Relaxed structures: In0.25Al0.6875Ga0.0625As/GaAs0.6875Sb0.3125 on GaAs0.6875Sb0.3125(001)

Each layer is strained to the substrate's lattice, and an alloy is one quasirandom cell.

Bulk In0.25Al0.6875Ga0.0625As, strained in its (001) plane (11 Al, 16 As, 1 Ga and 4 In atoms), relaxed in r2SCAN+rVV10:
32
Lattice="8.1939 0 0 0 8.1939 0 0 0 11.4751" pbc="T T T"
Al 4.113 4.113 0.699
In 8.174 4.112 0.698
Al 4.111 8.179 0.693
In 8.171 8.179 0.694
As 2.152 8.094 2.129
As 6.031 0.001 2.215
As 6.045 4.096 2.238
As 2.144 4.196 2.152
In 2.094 2.035 3.611
Al 6.096 2.035 3.612
Al 2.093 6.16 3.612
Al 6.1 6.16 3.612
As 0 6.244 4.936
As 8.096 1.952 5.02
As 4.096 6.146 5.069
As 4.196 2.05 5.153
Al 4.112 4.112 6.483
In 8.178 4.116 6.477
Al 4.112 8.18 6.482
Al 8.179 8.178 6.472
As 2.154 4.1 7.945
As 2.061 8.191 7.862
As 6.135 8.18 7.888
As 6.036 4.105 7.975
Ga 2.099 2.033 9.298
Al 6.102 2.03 9.298
Al 2.101 6.162 9.297
Al 6.103 6.16 9.299
As 0.001 2.049 10.587
As 8.19 6.144 10.557
As 4.104 2.038 10.781
As 4.113 6.156 10.756

A superlattice of the two layers (16 Al, 42 As, 25 Ga, 7 In and 6 Sb atoms), relaxed in r2SCAN:
96
Lattice="8.1939 0 0 0 8.1939 0 0 0 34.604" pbc="T T T"
Al 4.116 8.165 0.642
Al 4.099 4.127 0.724
In 8.162 8.175 0.691
In 8.189 4.114 0.758
As 2.164 8.084 2.104
As 2.156 4.204 2.199
As 6.016 8.191 2.203
As 6.036 4.103 2.259
In 2.103 2.017 3.615
Al 6.088 2.03 3.616
Al 2.099 6.177 3.63
Al 6.095 6.168 3.624
As -0.001 6.254 4.946
As 8.096 1.949 5.019
As 4.098 6.155 5.09
As 4.197 2.048 5.169
Al 4.112 4.114 6.498
In 8.179 4.117 6.483
Al 4.114 8.184 6.502
Al 8.177 8.184 6.483
As 2.06 8.193 7.875
As 6.136 8.185 7.899
As 2.155 4.103 7.963
As 6.036 4.107 7.991
Ga 2.1 2.031 9.316
Al 6.101 2.027 9.314
Al 2.101 6.169 9.317
Al 6.103 6.17 9.312
As 8.191 2.042 10.601
As 8.187 6.155 10.572
As 4.108 2.027 10.805
As 4.118 6.174 10.778
Al 4.121 4.116 12.17
In 8.158 4.112 12.171
Al 4.111 8.181 12.226
In 8.171 8.181 12.2
As 2.143 4.202 13.591
As 6.039 4.095 13.722
As 2.137 8.099 13.663
As 6.048 0.004 13.752
In 2.082 2.085 15.095
Al 6.111 2.058 15.132
Al 2.076 6.117 15.095
Al 6.112 6.137 15.122
As 0.01 6.113 16.467
As 4.081 6.117 16.533
As 4.178 2.07 16.631
As 8.114 2.075 16.56
Ga 0.058 8.168 17.861
Ga 4.031 8.167 17.908
Ga 4.106 4.117 18.004
Ga 8.18 4.115 17.969
As 2.037 8.185 19.316
As 2.041 4.103 19.367
As 6.149 4.119 19.412
Sb 6.152 8.163 19.399
Ga 2.042 2.028 20.729
Ga 6.148 2.129 20.847
Ga 2.05 6.163 20.755
Ga 6.142 6.054 20.907
As 0.034 2.046 22.175
As 4.06 2.045 22.176
As 0.042 6.145 22.2
As 4.054 6.142 22.237
Ga 0.103 4.091 23.538
Ga 0.01 0.005 23.591
Ga 4.086 0.026 23.629
Ga 3.99 4.065 23.58
As 2.026 0.02 25.022
As 6.169 0.03 25.016
As 2.023 4.069 25.022
Sb 6.166 4.08 25.036
Ga 2.038 6.131 26.36
Ga 1.966 2.055 26.455
Ga 6.153 6.257 26.469
Ga 6.253 1.952 26.562
As 0.05 2.042 28.016
Sb 4.071 2.039 27.992
Sb 4.058 6.147 27.991
Sb 0.038 6.152 28.016
Ga 0.122 0.095 29.508
Ga 0.007 4.006 29.539
Ga 3.96 0.001 29.56
Ga 4.098 4.086 29.587
As 2.042 0.022 31.042
Sb 6.139 0.021 30.963
As 2.055 4.074 30.973
As 6.145 4.059 30.964
Ga 2.085 2.073 32.431
Ga 6.136 6.046 32.401
Ga 2.059 6.121 32.384
Ga 6.104 2.132 32.482
As 8.188 6.112 33.717
As 0.008 2.078 33.759
As 4.108 6.112 33.835
As 4.084 2.08 33.924
